Relaxed structures: Pd3Pt on amorphous SiO2

The learned potential PET-MAD made the oxide and the electrode by melting and quenching. DFT then relaxed the atoms toward forces of 0.1 eV/Å.

A periodic stack of oxide and electrode (O68Pd62Pt20Si34), relaxed in r2SCAN:
184
Lattice="10.5 0 0 0 10.5 0 0 0 26.2227" pbc="T T T"
O 4.85 0.977 0.115
Si 5.237 2.556 0.053
O 3.868 3.387 0.132
Si 2.076 8.598 0.213
O 1.658 7.026 0.278
O 6.262 9.268 0.299
O 8.158 4.65 0.514
O 8.717 10.366 0.543
Si 4.796 9.93 0.601
Si 2.596 3.893 0.971
O 6.298 2.901 1.22
Si 7.616 9.386 1.187
O 1.59 9.539 1.433
O 8.355 7.947 1.461
Si 7.683 3.601 1.705
O 1.934 2.676 1.786
O 8.8 2.441 1.994
O 3.087 5.022 2.017
O 4.546 9.971 2.2
O 7.131 9.882 2.648
O 10.316 0.255 2.857
Si 8.591 7.516 2.989
Si 1.332 10.102 2.953
O 7.36 4.328 3.139
Si 9.537 1.647 3.232
O 9.615 6.249 3.346
Si 5.67 10.218 3.319
Si 1.753 2.447 3.384
O 2.199 0.877 3.546
Si 3.361 4.932 3.613
O 5.85 1.259 3.778
O 0.202 2.615 3.809
O 7.181 7.286 3.777
O 4.887 4.508 3.862
O 1.747 8.818 3.852
O 9.452 8.489 4.032
O 2.529 3.633 4.176
O 3.018 6.391 4.195
O 8.461 1.404 4.405
Si 6.364 4.358 4.444
O 5.297 9.36 4.614
Si 9.967 7.085 4.754
Si 2.324 7.696 4.903
Si 6.953 1.533 4.951
O 6.64 3.056 5.386
Si 7.248 6.982 5.39
O 6.526 5.558 5.532
O 0.89 7.009 5.457
O 8.812 6.738 5.851
O 6.754 0.398 6.099
O 3.151 8.246 6.099
Si 5.758 9.561 6.197
O 6.683 8.172 6.331
Pd 3.805 9.736 7.364
Pd 0.474 7.643 7.731
Pd 1.078 10.35 7.976
Pd 4.448 2.617 8.445
Pd 1.775 2.654 8.42
Pd 9.637 2.711 8.447
Pd 7.06 2.601 8.475
Pd 8.163 7.783 8.484
Pd 8.593 0.094 8.594
Pd 7.423 5.22 8.558
Pd 4.807 5.304 8.588
Pd 10.031 5.374 8.682
Pd 2.173 5.462 8.678
Pd 5.343 7.973 8.791
Pd 5.736 0.242 8.986
Pd 2.533 8.277 9.242
Pt 3.03 0.629 9.608
Pd 10.236 8.822 9.878
Pd 0.198 1.072 10.179
Pt 0.765 3.891 10.548
Pt 3.436 3.864 10.524
Pd 6.014 3.906 10.639
Pd 8.6 3.946 10.63
Pt 7.229 9.089 10.598
Pt 7.639 1.349 10.727
Pd 6.489 6.533 10.709
Pd 3.868 6.563 10.803
Pd 9.066 6.659 10.839
Pt 1.189 6.659 10.881
Pt 4.432 9.289 10.974
Pt 4.823 1.582 11.307
Pt 1.696 9.692 11.445
Pd 2.113 1.987 11.88
Pd 9.291 10.128 12.025
Pd 9.79 2.359 12.367
Pd 2.459 5.061 12.695
Pd 10.315 5.147 12.739
Pd 5.063 5.163 12.821
Pd 7.651 5.273 12.828
Pd 6.411 10.393 12.766
Pd 6.833 2.661 12.901
Pd 5.581 7.821 12.907
Pd 2.962 7.867 12.97
Pd 0.305 7.98 12.989
Pt 8.174 7.953 12.981
Pd 3.579 0.089 13.235
Pd 0.786 0.46 13.63
Pd 4.012 2.882 13.585
Pt 1.198 3.22 14.114
Pt 8.432 0.935 14.21
Pd 8.881 3.659 14.568
Pd 1.545 6.375 14.844
Pd 5.556 1.176 14.934
Pt 4.139 6.431 14.923
Pd 9.407 6.471 14.922
Pd 6.754 6.602 15.031
Pt 6.061 3.97 15.126
Pd 2.087 9.124 15.143
Pd 9.925 9.217 15.136
Pd 4.728 9.104 15.163
Pt 7.323 9.26 15.184
Pd 2.686 1.371 15.437
Pt 3.112 4.14 15.753
Pd 10.346 1.746 15.868
Pd 0.307 4.512 16.238
Pd 7.568 2.171 16.466
Pt 8.014 5.056 16.75
Pd 4.735 2.466 17.126
Pt 0.796 7.736 17.11
Pd 3.419 7.721 17.15
Pd 5.054 5.368 17.228
Pd 8.625 7.821 17.197
Pd 6.268 0 17.34
Pd 6.025 7.871 17.274
Pt 1.027 10.359 17.255
Pt 8.909 10.489 17.266
Pd 3.659 10.373 17.37
Pd 1.771 2.601 17.641
Pd 2.187 5.477 17.824
Pd 9.483 3.151 18.09
Pd 10.008 5.822 18.357
Pd 6.739 3.728 18.508
O 3.164 0.294 20.088
O 3.176 3.159 20.234
O 4.497 5.656 20.223
O 7.722 1.48 20.36
O 4.819 8.424 20.373
O 9.787 10.164 20.595
O 5.678 3.36 20.705
Si 4.367 9.939 20.824
O 5.461 0.652 20.864
Si 2.78 1.711 20.869
Si 4.259 4.186 20.915
O 1.173 1.659 21.011
Si 6.378 1.964 21.148
Si 4.748 6.983 21.181
Si 8.456 0.351 21.277
Si 0.224 0.531 21.653
O 7.368 9.868 21.983
O 6.063 6.591 22.11
O 3.462 7.011 22.186
O 3.546 1.717 22.331
O 3.852 9.678 22.345
O 9.397 1.177 22.372
O 3.775 4.479 22.451
O 6.914 2.265 22.651
O 1.034 10.144 22.717
Si 3.951 0.469 23.321
Si 3.441 5.84 23.324
Si 6.755 9.781 23.51
O 5.523 0.361 23.805
Si 6.115 6.796 23.766
O 6.052 8.396 23.851
Si 7.299 2.797 24.129
O 8.261 4.096 24.093
O 2.031 5.863 24.11
O 4.727 6.117 24.306
O 8.129 9.889 24.35
Si 1.272 10.376 24.303
O 2.771 0.528 24.444
O 7.38 6.344 24.685
O 0.013 0.674 24.949
O 5.88 3.039 24.867
O 8.119 1.808 25.102
O 1.317 8.969 25.053
Si 8.481 5.247 25.231
O 10.007 5.856 25.196
Si 8.935 0.446 25.272
Si 1.126 5.851 25.484
O 1.461 4.453 26.204
O 3.664 8.942 26.216

A periodic stack of oxide and electrode (O68Pd62Pt20Si34), relaxed in r2SCAN:
184
Lattice="10.5 0 0 0 10.5 0 0 0 27.208" pbc="T T T"
O 1.658 7.444 0.013
O 3.899 1.607 0.157
O 2.916 5.14 0.655
O 5.544 10.132 0.898
Si 6.939 9.341 1.033
O 10.279 9.11 1.125
Si 0.757 7.835 1.309
Si 4.508 0.772 1.371
O 8.08 10.414 1.408
O 10.413 6.472 1.585
O 10.307 1.145 2.014
O 1.934 2.894 1.969
O 3.25 10.45 1.989
Si 2.688 4.356 2.079
Si 9.541 10.22 2.067
O 6.786 8.179 2.191
O 5.255 1.868 2.311
O 10.133 3.867 2.464
Si 0.491 2.474 2.644
O 1.699 8.309 2.554
Si 0.124 5.391 2.778
O 4.076 4.119 2.871
O 4.232 8.119 2.888
Si 2.993 9.174 2.949
O 1.734 5.279 3.016
Si 5.719 8.503 3.36
Si 4.833 2.843 3.523
O 9.303 9.638 3.574
O 5.839 10.14 3.675
O 9.925 6.107 4.015
O 0.73 2.03 4.203
O 6.072 3.45 4.395
O 2.88 9.842 4.423
O 3.886 1.952 4.494
O 8.806 3.474 4.724
O 5.989 8.168 4.953
O 7.526 5.714 5.072
Si 7.327 4.074 5.164
Si 9.088 9.526 5.186
Si 3.46 0.601 5.272
Si 9.037 6.333 5.327
Si 6.109 9.803 5.274
O 9.118 7.939 5.636
Si 0.599 1.389 5.688
O 7.634 10.131 5.691
O 10.228 0.015 5.799
O 4.847 0.031 6.034
O 2.138 1.038 6.162
Si 9.292 3.677 6.32
O 9.758 5.286 6.432
O 10.412 2.555 6.633
O 7.674 3.646 6.754
Pd 1.004 6.274 7.818
Pd 3.726 1.245 7.907
Pd 7.677 2.346 9.56
Pd 10.311 2.308 9.559
Pd 2.444 4.921 9.608
Pd 10.231 4.919 9.639
Pd 5.007 7.54 9.584
Pd 2.382 7.585 9.611
Pd 10.198 7.631 9.637
Pd 2.352 10.185 9.636
Pd 7.659 10.192 9.576
Pd 10.266 10.225 9.575
Pt 5.048 4.94 9.694
Pt 7.628 4.998 9.669
Pt 7.613 7.579 9.672
Pd 5.041 10.178 9.655
Pt 2.385 2.347 9.751
Pt 5.085 2.347 9.762
Pt 6.386 0.998 11.746
Pd 8.993 1.011 11.673
Pd 1.099 3.63 11.728
Pd 8.991 3.627 11.68
Pt 1.085 6.257 11.691
Pd 3.711 6.266 11.718
Pd 8.958 6.259 11.743
Pd 1.069 8.891 11.714
Pt 3.701 8.864 11.704
Pd 6.327 8.877 11.716
Pd 8.95 8.891 11.71
Pd 1.093 1.001 11.756
Pd 3.731 0.986 11.77
Pd 6.385 3.631 11.766
Pt 3.733 3.652 11.791
Pd 6.337 6.266 11.772
Pt 7.691 2.314 13.83
Pd 10.313 2.326 13.822
Pd 10.307 4.945 13.816
Pd 2.411 7.56 13.818
Pd 5.034 7.551 13.849
Pd 10.288 7.554 13.823
Pd 5.052 10.178 13.849
Pt 7.677 10.176 13.835
Pt 10.298 10.187 13.844
Pd 2.442 2.328 13.87
Pd 5.059 2.311 13.874
Pd 5.05 4.933 13.867
Pd 7.683 4.935 13.853
Pd 2.429 4.951 13.852
Pd 7.669 7.545 13.871
Pt 2.432 10.189 13.861
Pd 9 0.982 15.939
Pd 1.119 3.634 15.938
Pd 8.988 3.603 15.907
Pd 1.116 6.282 15.925
Pt 3.732 8.899 15.947
Pd 1.125 1.015 15.956
Pd 3.756 1.015 15.995
Pd 6.372 0.982 15.966
Pt 3.755 3.621 15.992
Pd 6.372 3.604 15.971
Pd 6.381 6.224 15.963
Pt 9.001 6.236 15.984
Pt 3.737 6.253 15.952
Pd 1.101 8.896 15.959
Pd 6.381 8.875 15.951
Pd 8.99 8.874 15.963
Pd 2.438 2.333 18.049
Pt 7.702 2.289 17.983
Pd 10.298 2.318 18.019
Pd 2.43 4.984 18.006
Pt 10.256 5 17.962
Pt 5.03 7.57 17.951
Pd 5.085 2.302 18.11
Pd 5.042 4.949 18.068
Pd 7.66 4.897 18.081
Pd 2.424 7.607 18.052
Pd 7.649 7.554 18.069
Pd 10.293 7.597 18.065
Pd 2.43 10.221 18.068
Pd 5.05 10.164 18.073
Pd 7.684 10.192 18.072
Pd 10.309 10.204 18.069
O 0.412 4.505 20.082
O 2.743 3.469 20.856
O 5.199 2.179 20.979
O 6.358 6.955 20.989
Si 1.159 3.418 21.127
O 0.6 1.908 21.198
O 0.34 9.633 21.209
O 8.838 5.551 21.34
Si 10.444 5.476 21.361
Si 4.207 3.409 21.508
O 4.934 4.827 21.541
O 0.536 6.968 21.602
Si 7.793 6.72 21.774
O 8.671 8.076 21.814
Si 10.271 8.338 22.025
Si 0.478 0.537 22.054
Si 5.551 6.155 22.208
O 0.695 4.411 22.37
Si 5.154 1.514 22.492
O 4.428 0.075 22.628
O 9.598 0.55 22.941
O 1.801 0.4 22.982
O 4.108 2.712 23.001
O 6.97 6.078 23.072
O 4.392 6.8 23.108
O 6.532 1.597 23.333
O 10.418 8.715 23.628
Si 3.162 10.352 23.652
O 3.054 8.795 24.07
Si 9.455 9.939 24.149
O 0.18 2.85 24.447
O 8.011 9.235 24.356
Si 4.101 7.623 24.477
O 5.501 8.318 24.929
O 3.5 0.688 24.981
Si 6.635 1.738 24.96
O 9.861 0.36 25.443
O 8.105 2.311 25.371
Si 6.766 9.205 25.395
Si 9.707 2.001 25.499
O 5.353 2.601 25.473
O 6.392 0.267 25.584
O 2.637 3.055 25.643
O 3.463 6.613 25.592
Si 1.086 3.501 25.688
Si 3.856 2.016 25.823
O 1.198 5.116 25.9
Si 2.322 6.07 26.636
O 0.05 2.707 26.755
O 7.252 8.629 26.828

A periodic stack of oxide and electrode (O68Pd62Pt20Si34), relaxed in r2SCAN:
184
Lattice="10.5 0 0 0 10.5 0 0 0 27.3782" pbc="T T T"
Si 2.367 5.651 0.249
O 0.106 2.386 0.425
Si 0.912 9.834 0.464
Si 10.216 6.939 0.829
O 0.862 5.786 0.857
O 0.414 8.383 0.903
O 3.279 4.804 1.314
Si 3.356 3.167 1.421
O 5.747 8.668 1.408
O 0.975 0.306 1.752
Si 0.635 1.891 1.894
O 9.146 6.914 2.028
O 4.637 2.524 2.154
O 2.012 2.682 2.196
O 6.4 0.513 2.578
Si 6.187 9.396 2.789
O 9.989 2.104 3.017
Si 5.603 1.789 3.221
O 7.614 8.734 3.301
Si 8.751 7.553 3.461
O 4.862 9.23 3.754
O 6.53 2.965 3.851
O 10.195 7.865 4.227
O 8.071 6.357 4.301
O 4.804 1.139 4.487
O 9.725 4.216 4.521
O 2.433 0.192 4.65
Si 9.789 2.59 4.562
O 3.882 4.366 4.675
Si 4.013 10.225 4.755
O 1.633 5.894 4.958
O 0.588 2.05 5.329
O 8.387 2.142 5.333
Si 8.838 5.338 5.294
Si 7.042 3.113 5.399
Si 0.564 7.083 5.403
Si 3.12 5.564 5.538
Si 1.827 1.155 5.866
O 3.792 6.98 5.877
Si 4.082 3.377 6.016
O 7.615 4.526 5.984
O 3.091 2.144 6.216
O 9.876 6.237 6.19
O 1.491 8.126 6.232
O 3.986 9.483 6.209
O 5.647 2.973 6.283
Si 3.095 8.196 6.809
O 3.36 4.603 6.913
O 1.352 0.46 7.22
Pd 2.169 9.766 8.804
Pd 4.813 9.841 8.812
Pd 10.026 9.774 8.87
Pd 3.482 7.365 8.968
Pt 7.418 9.811 8.964
Pd 0.832 1.839 9.075
Pd 6.114 1.847 9.127
Pd 8.737 4.482 9.066
Pd 0.848 4.571 9.096
Pd 3.504 4.631 9.108
Pd 6.135 4.654 9.077
Pd 0.837 7.267 9.093
Pd 8.719 7.265 9.137
Pt 8.708 1.76 9.181
Pd 3.486 1.855 9.18
Pt 6.114 7.393 9.171
Pt 2.149 0.661 11.242
Pd 4.778 0.674 11.24
Pd 10.042 3.244 11.17
Pd 2.152 3.301 11.187
Pt 4.792 3.324 11.176
Pd 7.412 3.271 11.167
Pd 7.408 5.89 11.178
Pt 10.04 5.879 11.16
Pd 2.166 5.952 11.164
Pd 4.778 5.974 11.166
Pd 10.047 8.51 11.227
Pd 2.169 8.559 11.171
Pd 4.769 8.588 11.234
Pt 10.039 0.624 11.258
Pd 7.385 0.651 11.292
Pt 7.414 8.522 11.29
Pt 0.829 1.997 13.348
Pd 3.449 2.028 13.305
Pd 6.068 2.013 13.327
Pd 8.698 1.98 13.337
Pd 0.841 4.625 13.3
Pt 6.082 4.626 13.298
Pd 8.723 4.589 13.291
Pd 3.454 4.668 13.285
Pd 0.851 7.232 13.329
Pt 8.725 7.2 13.344
Pd 3.445 7.27 13.34
Pd 0.842 9.845 13.342
Pd 3.442 9.887 13.338
Pd 6.063 7.242 13.351
Pt 8.714 9.839 13.366
Pt 6.059 9.889 13.382
Pd 2.124 3.329 15.416
Pd 4.747 3.337 15.384
Pt 7.38 3.312 15.418
Pd 10.011 3.307 15.437
Pd 2.124 0.713 15.451
Pd 4.735 0.746 15.457
Pt 7.365 0.718 15.474
Pt 10 0.687 15.46
Pd 2.125 5.949 15.457
Pt 7.385 5.931 15.457
Pd 10.019 5.917 15.455
Pd 4.745 5.964 15.471
Pd 10.024 8.546 15.508
Pd 2.121 8.583 15.501
Pt 4.731 8.615 15.476
Pt 7.379 8.576 15.484
Pd 6.076 4.437 17.483
Pt 3.401 4.469 17.482
Pd 8.727 4.475 17.529
Pd 3.394 7.311 17.547
Pd 8.708 7.28 17.546
Pd 6.055 7.381 17.543
Pd 0.822 4.546 17.564
Pd 0.805 7.231 17.588
Pd 0.813 9.97 17.575
Pd 3.428 10.023 17.56
Pd 6.05 10.047 17.575
Pd 8.688 9.98 17.573
Pd 2.129 2.025 17.803
Pd 4.727 2.03 17.809
Pd 7.374 1.98 17.834
Pd 10.033 1.977 17.806
Pd 4.7 5.8 19.272
Pd 7.387 5.867 19.326
O 7.427 1.716 20.31
O 9.815 2.901 20.628
O 9.943 0.191 20.829
Si 8.996 1.523 20.926
O 10.406 7.983 21.127
O 0.5 5.276 21.312
O 5.83 0.25 21.807
Si 10.209 3.932 21.816
Si 6.781 1.568 21.871
Si 10.189 9.433 21.869
Si 0.513 6.75 22.023
O 8.332 1.513 22.435
O 2.006 7.204 22.491
O 8.905 4.476 22.658
O 3.745 9.195 22.716
O 8.81 9.334 22.703
O 1.042 9.606 22.803
O 5.994 2.604 22.866
O 0.564 3.025 22.868
Si 5.097 10.004 23.071
Si 2.307 8.629 23.236
O 10.089 6.655 23.366
O 6.282 9.026 23.635
Si 9.287 5.378 23.974
Si 7.848 9.38 23.985
O 4.664 0.708 24.086
Si 5.275 2.214 24.297
Si 0.42 3.047 24.488
O 7.816 0.327 24.687
O 4.218 3.347 24.737
O 2.402 8.391 24.843
O 10.342 4.521 24.865
O 8.015 5.834 24.858
O 1.827 2.631 25.119
O 8.465 8.378 25.062
O 9.92 1.99 25.161
O 6.224 2.098 25.603
Si 3.038 3.375 25.851
Si 8.13 7.071 25.92
Si 7.183 0.89 26.065
O 2.518 4.862 26.213
Si 3.026 8.453 26.345
O 4.609 8.667 26.273
Si 9.827 1.493 26.693
O 9.396 6.737 26.842
O 6.807 7.394 26.778
O 10.379 10.472 26.771
O 6.568 10.139 26.85
O 8.265 1.527 27.067
O 2.359 9.692 27.139
O 3.411 2.636 27.248
Si 5.933 8.705 27.184
O 2.842 7.139 27.263

A periodic stack of oxide and electrode (O68Pd62Pt20Si34), relaxed in r2SCAN:
184
Lattice="10.5 0 0 0 10.5 0 0 0 26.4975" pbc="T T T"
O 4.052 8.707 0.054
Si 8.033 3.957 0.184
O 6.743 4.922 0.249
O 0.676 2.688 0.651
Si 5.245 5.37 0.669
O 9.356 4.663 0.78
O 3.201 2.096 1.079
O 7.822 2.626 1.076
O 9.381 9.388 1.11
O 1.368 5.154 1.275
Si 0.201 4.04 1.418
O 5.179 6.772 1.49
Si 4.083 7.968 1.513
O 4.615 4.246 1.629
O 2.619 7.388 1.843
O 5.586 1.826 2.042
Si 4.261 2.75 2.098
O 10.48 7.22 2.142
Si 1.404 6.445 2.259
Si 7.09 2.237 2.458
Si 9.909 8.692 2.472
O 4.43 9.056 2.632
O 10.493 3.807 3.021
O 7.968 1.099 3.221
O 0.651 9.417 3.218
O 6.949 3.491 3.51
O 8.63 8.77 3.468
O 3.639 2.854 3.583
O 1.614 1.215 3.797
O 1.526 5.839 3.767
O 7.933 6.274 3.758
Si 4.92 9.302 4.141
O 5.378 0.356 4.257
Si 0.652 4.574 4.311
Si 7.684 7.802 4.325
O 6.175 8.303 4.416
Si 0.857 10.447 4.447
Si 2.53 2.284 4.607
Si 8.513 1.024 4.765
O 9.9 0.331 4.971
Si 7.186 3.373 5.118
O 1.599 3.531 5.11
Si 8.498 5.817 5.245
O 8.582 2.558 5.299
O 9.968 5.169 5.256
O 3.769 9.155 5.256
O 7.448 0.264 5.732
Si 5.926 0.848 5.705
O 3.174 1.452 5.828
O 5.992 2.48 5.769
O 7.379 4.796 5.838
O 8.319 7.359 5.824
O 1.586 9.972 5.817
Si 3.221 10.327 6.358
O 4.983 0.158 6.802
Pd 0.865 8.826 7.598
Pd 1.606 4.814 8.367
Pd 4.177 2.28 8.496
Pd 6.816 2.254 8.484
Pd 9.396 4.844 8.46
Pd 8.226 7.413 8.502
Pd 1.582 2.129 8.608
Pd 9.422 2.148 8.603
Pd 6.782 4.981 8.648
Pd 5.546 7.451 8.551
Pt 4.213 4.966 8.678
Pd 2.905 10.179 8.688
Pd 2.899 7.233 8.773
Pd 5.616 10.169 8.761
Pd 8.269 10.218 8.828
Pt 0.263 6.921 9.129
Pt 0.27 0.028 9.559
Pt 2.904 3.634 10.516
Pt 0.277 3.678 10.45
Pd 5.513 3.456 10.607
Pd 8.133 3.559 10.554
Pt 6.844 8.721 10.616
Pd 1.605 8.528 10.744
Pd 9.459 8.52 10.744
Pd 4.231 8.7 10.676
Pd 6.94 1.033 10.866
Pt 4.24 1.061 10.915
Pt 7.936 6.221 10.887
Pd 5.292 6.189 10.958
Pd 1.67 1.484 11.437
Pd 9.504 1.471 11.447
Pt 2.678 6.137 11.451
Pd 10.498 6.02 11.669
Pd 8.133 9.949 12.624
Pt 0.292 9.962 12.605
Pd 2.933 9.966 12.649
Pt 6.875 4.6 12.651
Pd 4.197 4.322 12.785
Pd 5.532 10.049 12.751
Pd 1.589 3.916 12.901
Pd 9.403 3.826 12.953
Pd 5.804 2.232 13.109
Pd 6.858 7.475 13.064
Pd 4.179 7.527 13.198
Pd 1.587 7.737 13.469
Pt 9.452 7.758 13.491
Pd 3.128 1.799 13.913
Pd 8.269 1.659 14.044
Pt 0.443 1.679 14.067
Pd 0.298 5.605 14.536
Pd 8.198 5.625 14.631
Pt 2.936 5.619 14.656
Pd 5.576 5.625 14.724
Pt 5.572 8.834 15.053
Pd 5.527 0.85 15.221
Pd 2.997 9.547 15.211
Pd 8.141 9.52 15.2
Pd 0.329 9.673 15.206
Pt 1.676 3.42 15.749
Pd 4.317 3.387 15.744
Pd 6.906 3.374 15.684
Pd 9.54 3.402 15.762
Pd 9.549 7.407 16.249
Pd 1.664 7.391 16.259
Pt 4.252 7.14 16.479
Pd 6.956 7.186 16.456
Pd 0.369 1.315 16.797
Pd 3.022 1.338 16.812
Pd 8.195 1.314 16.835
Pt 0.344 5.224 17.289
Pt 8.274 5.12 17.392
Pd 2.932 5.093 17.483
Pd 5.628 1.651 17.622
Pd 5.631 4.996 17.558
Pd 4.338 9.692 17.615
Pt 6.899 9.686 17.635
Pd 1.68 9.667 17.705
Pd 9.537 9.671 17.727
Pd 0.377 7.419 18.714
Pd 2.983 7.518 18.787
Pd 8.248 7.459 18.762
Pd 5.607 7.575 18.791
O 5.58 3.883 19.547
O 3.241 2.203 20.53
O 8.145 3.2 20.505
O 0.479 3.256 20.589
Si 4.355 3.437 20.622
Si 6.733 3.968 20.791
O 3.091 4.509 20.815
O 9.707 1.04 21.056
Si 2.039 3.235 21.103
O 0.576 9.129 21.145
Si 9.547 2.656 21.18
O 7.02 5.489 21.3
O 9.145 7.049 21.363
O 5.558 3.301 21.772
Si 10.394 10.416 21.979
Si 10.185 8.076 22.064
Si 7.952 6.386 22.281
O 1.899 2.983 22.696
O 9.327 2.972 22.747
O 9.381 9.364 22.753
O 0.859 0.576 23.102
O 7.272 7.634 23.053
O 0.52 7.236 23.165
O 8.604 5.43 23.392
O 2.859 5.147 23.598
Si 9.285 4.071 23.927
Si 1.855 3.943 23.981
O 3.88 7.469 24.158
O 5.585 9.45 24.235
O 0.323 4.365 24.317
Si 6.926 8.478 24.397
Si 1.084 0.074 24.639
O 1.692 9.085 24.582
Si 0.918 7.666 24.692
Si 3.265 6.127 24.799
O 8.388 3.538 25.152
Si 4.779 8.358 25.156
O 7.982 9.31 25.249
O 2.482 3.386 25.35
O 10.174 0.063 25.417
O 1.843 6.593 25.441
O 6.156 7.475 25.444
O 2.058 0.943 25.55
O 10.094 7.882 25.581
O 4.266 5.5 25.879
Si 9.39 9.285 26.002
Si 2.089 2.277 26.451

A periodic stack of oxide and electrode (O68Pd62Pt20Si34), relaxed in r2SCAN:
184
Lattice="10.5 0 0 0 10.5 0 0 0 27.1987" pbc="T T T"
O 5.477 5.464 0.292
Si 0.42 7.013 0.264
O 6.856 0.453 0.647
O 0.923 2.748 0.59
Si 0.027 4.119 0.748
O 4.387 9.045 0.76
O 0.566 0.138 0.928
O 0.673 5.572 0.967
O 10.469 8.086 1.382
Si 5.425 6.179 1.74
O 3.949 6.824 1.939
O 6.712 7.231 1.864
O 9.449 3.997 1.96
Si 0.697 9.4 1.98
Si 3.738 8.435 2.111
Si 7.222 0.576 2.205
O 2.222 8.963 2.235
O 8.788 1.016 2.339
O 6.319 1.835 2.768
O 6.931 9.733 3.03
O 5.905 5.445 3.152
Si 7.069 6.639 3.378
O 4.484 8.891 3.446
O 10.494 9.851 3.375
Si 9.27 4.515 3.497
Si 9.74 0.767 3.63
O 8.537 5.971 3.569
O 0.414 1.878 3.869
Si 5.652 1.785 4.217
O 0.248 4.482 4.228
O 4.131 2.324 4.317
O 8.38 3.443 4.307
Si 5.851 9.223 4.269
O 6.725 7.761 4.516
O 5.688 0.294 4.786
O 8.744 0.871 4.927
Si 0.572 3.068 4.99
O 6.481 2.58 5.42
Si 8.413 2.374 5.586
O 2.024 2.994 5.7
Si 3.439 2.235 5.787
O 5.116 8.929 6.034
O 9.952 2.824 6.141
O 3.292 0.62 6.196
O 4.455 2.927 6.868
Si 4.419 10.081 7.003
O 7.831 2.005 7.111
Si 6.099 2.339 7.136
Pd 6.596 7.867 7.223
O 5.594 0.729 7.403
Pd 1.506 0.348 7.51
Pd 9.369 0.255 7.622
Pt 3.071 9.184 8.778
Pd 5.386 6.255 8.933
Pd 8.011 6.266 8.879
Pd 2.766 6.438 8.907
Pt 6.662 3.788 8.982
Pd 4.038 3.859 9.03
Pd 0.137 6.347 8.953
Pd 1.439 3.844 9.102
Pd 9.312 3.798 9.088
Pd 0.352 9.038 9.106
Pd 8.193 8.998 9.206
Pd 5.606 9.084 9.263
Pt 0.218 1.406 9.638
Pd 2.852 1.416 9.561
Pd 5.479 1.373 9.572
Pd 8.086 1.358 9.639
Pt 4.157 7.576 11.024
Pd 6.794 7.504 11.115
Pd 9.401 7.5 11.114
Pd 1.532 7.571 11.075
Pd 2.83 5 11.186
Pd 5.447 4.972 11.237
Pd 8.065 4.957 11.243
Pd 0.198 4.974 11.252
Pt 1.571 10.23 11.337
Pd 4.19 10.235 11.342
Pd 6.832 10.224 11.429
Pd 9.444 10.191 11.398
Pd 4.172 2.513 11.63
Pt 1.533 2.537 11.698
Pd 6.793 2.505 11.669
Pd 9.412 2.522 11.705
Pt 1.546 6.173 13.35
Pd 4.171 6.207 13.322
Pd 5.505 8.735 13.343
Pt 2.869 8.758 13.313
Pt 6.807 6.172 13.381
Pd 9.431 6.16 13.413
Pd 0.245 8.721 13.364
Pd 8.13 8.707 13.405
Pt 2.862 0.981 13.535
Pd 0.229 0.974 13.571
Pt 5.498 0.977 13.558
Pt 8.115 0.955 13.566
Pt 2.849 3.742 13.733
Pd 5.486 3.728 13.699
Pd 8.12 3.714 13.74
Pd 0.229 3.736 13.785
Pd 1.581 7.586 15.537
Pd 4.196 7.62 15.526
Pt 1.565 10.197 15.549
Pt 6.851 7.56 15.59
Pd 9.459 7.555 15.608
Pt 4.182 10.215 15.557
Pd 6.799 10.153 15.582
Pt 9.422 10.17 15.562
Pd 6.802 2.279 15.737
Pd 1.532 2.33 15.804
Pd 4.164 2.325 15.753
Pd 9.438 2.302 15.788
Pd 6.841 4.934 15.784
Pd 1.539 4.977 15.848
Pt 4.165 4.974 15.755
Pd 9.455 4.933 15.898
Pt 5.491 6.435 17.649
Pd 5.494 0.893 17.737
Pd 2.898 6.47 17.737
Pd 0.25 0.838 17.75
Pd 8.125 0.826 17.753
Pd 2.868 0.87 17.787
Pd 8.111 3.523 17.815
Pd 2.823 3.64 17.815
Pd 5.469 3.681 17.832
Pd 8.124 6.401 17.826
Pd 0.285 6.516 17.782
Pt 1.601 8.935 17.852
Pd 4.211 8.913 17.907
Pd 6.821 8.871 17.926
Pd 9.443 8.923 17.922
O 8.457 5.385 20.047
O 0.45 3.968 20.364
O 0.351 6.708 20.374
Si 10.039 5.292 20.635
O 1.673 1.524 21.371
O 1.637 9.169 21.431
Si 0.751 2.888 21.592
Si 7.905 5.694 21.638
Si 1.08 7.605 21.604
O 9.763 2.151 21.718
O 8.78 9.707 21.745
O 7.818 7.297 21.801
O 2.225 6.535 22.057
O 6.592 4.994 22.24
O 9.393 5.198 22.174
Si 1.535 0.123 22.256
Si 9.222 0.7 22.319
O 10.36 7.762 22.635
Si 8.831 8.298 22.594
O 1.511 3.926 22.679
O 7.799 1.096 22.936
O 4.018 4.722 22.956
O 0.1 0.219 23.054
Si 2.471 5.246 23.056
Si 5.559 4.444 23.409
O 2.571 0.262 23.488
O 5.914 2.859 23.588
Si 7.223 2.041 24.091
O 8.398 8.225 24.148
O 8.437 3.057 24.498
O 2.21 5.981 24.507
O 5.797 5.147 24.835
O 1.667 8.735 24.754
Si 2.125 10.306 24.996
Si 2.406 7.382 25.336
O 6.983 1.103 25.372
O 3.975 7.75 25.537
O 1.076 0.839 25.709
Si 8.491 7.838 25.731
O 5.904 9.377 25.878
O 3.435 10.309 25.927
Si 8.705 3.221 26.09
O 7.403 6.689 26.11
O 9.89 7.176 26.217
Si 6.539 5.324 26.272
Si 4.416 9.094 26.357
O 8.352 9.318 26.417
Si 7.085 10.342 26.391
O 9.855 4.278 26.465
O 7.344 3.942 26.633
O 9.298 1.793 26.692
O 1.883 7.289 26.852
Si 0.353 1.36 27.091
